Relaxed crystal structures

LuBi2O4Cl (P4/mmm), relaxed in HSE06:
{"group": "P4/mmm", "cell": {"a": 3.827, "c": 8.979}, "sites": [["Lu", "1a", 0, 0, 0], ["Bi", "2h", 0.5, 0.5, 0.2744], ["O", "4i", 0, 0.5, 0.1508], ["Cl", "1b", 0, 0, 0.5]]}

LuBi2O4I (P4/mmm), relaxed in HSE06:
{"group": "P4/mmm", "cell": {"a": 3.872, "c": 9.66}, "sites": [["Lu", "1a", 0, 0, 0], ["Bi", "2h", 0.5, 0.5, 0.2527], ["O", "4i", 0, 0.5, 0.1395], ["I", "1b", 0, 0, 0.5]]}

LuBiO4 (I-4m2), relaxed in HSE06:
{"group": "I-4m2", "cell": {"a": 4.117, "c": 11.09}, "sites": [["Lu", "2a", 0, 0, 0], ["Bi", "2c", 0, 0.5, 0.25], ["O", "4e", 0, 0, 0.2082], ["O", "4f", 0, 0.5, 0.0645]]}

Na2LuBiO4 (I-4m2), relaxed in HSE06:
{"group": "I-4m2", "cell": {"a": 4.641, "c": 10.306}, "sites": [["Lu", "2a", 0, 0, 0], ["Na", "2b", 0, 0, 0.5], ["Bi", "2c", 0, 0.5, 0.25], ["Na", "2d", 0, 0.5, 0.75], ["O", "4e", 0, 0, 0.2156], ["O", "4f", 0, 0.5, 0.0161]]}

LuBiF6 (P312), relaxed in HSE06:
{"group": "P312", "cell": {"a": 5.652, "c": 5.344}, "sites": [["Lu", "1a", 0, 0, 0], ["Bi", "1d", "1/3", "2/3", 0.5], ["F", "6l", 0.278, 0.3233, 0.242]]}

LuBiF6 (P-6), relaxed in HSE06:
{"group": "P-6", "cell": {"a": 5.984, "c": 3.635}, "sites": [["Lu", "1c", "1/3", "2/3", 0], ["Bi", "1f", "2/3", "1/3", 0.5], ["F", "3j", 0.4029, 0.3323, 0], ["F", "3k", 0.5878, 0.685, 0.5]]}

LuBiF6 (P-6m2), relaxed in HSE06:
{"group": "P-6m2", "cell": {"a": 3.996, "c": 7.006}, "sites": [["Lu", "1c", "1/3", "2/3", 0], ["Bi", "1f", "2/3", "1/3", 0.5], ["F", "1a", 0, 0, 0], ["F", "1b", 0, 0, 0.5], ["F", "2h", "1/3", "2/3", 0.3181], ["F", "2i", "2/3", "1/3", 0.1674]]}

LuBiCl3F3 (P-6), relaxed in HSE06:
{"group": "P-6", "cell": {"a": 6.501, "c": 3.92}, "sites": [["Lu", "1c", "1/3", "2/3", 0], ["Bi", "1f", "2/3", "1/3", 0.5], ["F", "3j", 0.4622, 0.3917, 0], ["Cl", "3k", 0.6658, 0.7625, 0.5]]}

LuBiCl6 (P312), relaxed in HSE06:
{"group": "P312", "cell": {"a": 6.964, "c": 6.912}, "sites": [["Lu", "1a", 0, 0, 0], ["Bi", "1c", "1/3", "2/3", 0], ["Cl", "6l", 0.2915, 0.3205, 0.2156]]}

LuBiF6 (P312), relaxed in HSE06:
{"group": "P312", "cell": {"a": 6.239, "c": 6.062}, "sites": [["Lu", "1a", 0, 0, 0], ["Bi", "1c", "1/3", "2/3", 0], ["F", "6l", 0.2579, 0.3192, 0.1877]]}
